Relaxed surfaces of Dy4As3S (I4/mmm)

Miller indices refer to the conventional cell with roughly a = 5.8 Å, c = 11.5 Å. A slab's termination, or an adsorbate's site, needn't be the most stable one. Unless it was free, the lattice is the bulk crystal's, which may come from another functional.

A (001) slab with H added as an adsorbate (As6Dy8HS2), relaxed in r2SCAN with the first 8 atoms held:
17
Lattice="5.7345 0 0 0 5.7345 0 0 0 23.934" pbc="T T F"
As 2.867 0 6.354
As 0 2.867 6.354
Dy 2.867 2.867 6.512
Dy 0 0 6.565
S 0 0 9.286
Dy 2.867 0 9.286
Dy 0 2.867 9.286
As 2.867 2.867 9.286
As 2.832 0.026 12.156
As 0.026 2.832 12.156
Dy 2.883 2.883 12.154
Dy 5.71 5.71 12.189
S 3.003 3.003 14.85
Dy 2.698 0.166 15.028
Dy 0.166 2.698 15.028
As 5.548 5.548 15.021
H 1.46 1.46 16.329

A (001) slab with H added as an adsorbate (As6Dy8HS2), relaxed in r2SCAN with the first 8 atoms held:
17
Lattice="5.7345 0 0 0 5.7345 0 0 0 23.934" pbc="T T F"
As 2.867 0 6.354
As 0 2.867 6.354
Dy 2.867 2.867 6.512
Dy 0 0 6.565
S 0 0 9.286
Dy 2.867 0 9.286
Dy 0 2.867 9.286
As 2.867 2.867 9.286
As 0.001 2.864 12.138
Dy 2.86 2.865 12.171
As 2.859 5.732 12.164
Dy 5.727 5.732 12.206
S 2.875 2.862 14.972
Dy 2.849 5.728 14.962
As 5.711 5.728 15.098
Dy 5.717 2.861 15.2
H 0.333 2.846 17.149

A (001) slab with NH2 added as an adsorbate (As6Dy8H2NS2), relaxed in r2SCAN with the first 8 atoms held:
19
Lattice="5.7345 0 0 0 5.7345 0 0 0 23.934" pbc="T T F"
As 2.867 0 6.354
As 0 2.867 6.354
Dy 2.867 2.867 6.512
Dy 0 0 6.565
S 0 0 9.286
Dy 2.867 0 9.286
Dy 0 2.867 9.286
As 2.867 2.867 9.286
Dy 2.853 2.882 12.148
As 2.904 0.024 12.159
As 5.711 2.831 12.159
Dy 0.029 5.706 12.188
S 2.722 3.012 14.849
As 0.201 5.533 15.012
Dy 3.04 0.173 15.084
Dy 5.562 2.694 15.084
N 4.228 1.506 16.749
H 3.625 2.11 17.305
H 4.783 0.951 17.395

A (001) slab with NH2 added as an adsorbate (As6Dy8H2NS2), relaxed in r2SCAN with the first 8 atoms held:
19
Lattice="5.7345 0 0 0 5.7345 0 0 0 23.934" pbc="T T F"
As 2.867 0 6.354
As 0 2.867 6.354
Dy 2.867 2.867 6.512
Dy 0 0 6.565
S 0 0 9.286
Dy 2.867 0 9.286
Dy 0 2.867 9.286
As 2.867 2.867 9.286
As 0 2.867 12.139
Dy 0 0 12.208
As 2.868 0 12.157
Dy 2.868 2.867 12.171
Dy 2.867 5.734 14.928
S 2.866 2.865 14.953
As 0 0 15.116
Dy 5.734 2.867 15.326
N 0.003 2.88 17.46
H 0 2.072 18.071
H 5.733 3.697 18.059
